Relaxed crystal structures

YAgTe2 (P-421m), relaxed in r2SCAN:
{"group": "P-42_1m", "cell": {"a": 7.164, "c": 4.666}, "sites": [["Ag", "2a", 0, 0, 0], ["Y", "2c", 0, 0.5, 0.2061], ["Te", "4e", 0.2018, 0.7018, 0.7185]]}

Y4In2O (P21/m), relaxed in r2SCAN:
{"group": "P2_1/m", "cell": {"a": 6.37, "b": 6.851, "c": 9.068, "beta": 110.67}, "sites": [["Y", "2e", 0.0807, 0.25, 0.3513], ["Y", "2e", 0.1311, 0.25, 0.9497], ["Y", "4f", 0.464, 0.5024, 0.7236], ["In", "2e", 0.6926, 0.25, 0.0268], ["In", "2e", 0.8115, 0.25, 0.5873], ["O", "2e", 0.2984, 0.25, 0.208]]}

Y4In2O (I4/mmm), relaxed in r2SCAN:
{"group": "I4/mmm", "cell": {"a": 4.631, "c": 16.449}, "sites": [["Y", "4c", 0, 0.5, 0], ["Y", "4e", 0, 0, 0.1691], ["In", "4e", 0, 0, 0.3619], ["O", "2a", 0, 0, 0]]}

BaY2Te4 (Pnma), relaxed in r2SCAN:
{"group": "Pnma", "cell": {"a": 13.802, "b": 4.484, "c": 16.278}, "sites": [["Ba", "4c", 0.2385, 0.25, 0.1692], ["Y", "4c", 0.0585, 0.25, 0.3901], ["Y", "4c", 0.082, 0.25, 0.9035], ["Te", "4c", 0.0907, 0.25, 0.5759], ["Te", "4c", 0.2961, 0.25, 0.8388], ["Te", "4c", 0.3736, 0.25, 0.5292], ["Te", "4c", 0.4719, 0.25, 0.2843]]}
